Relaxed crystal structures

K2SnP2S6 (P-3), relaxed in r2SCAN+rVV10:
{"group": "P-3", "cell": {"a": 6.599, "c": 7.06}, "sites": [["K", "2d", "1/3", "2/3", 0.3716], ["Sn", "1a", 0, 0, 0], ["P", "2d", "1/3", "2/3", 0.9073], ["S", "6g", 0.1424, 0.3431, 0.7639]]}
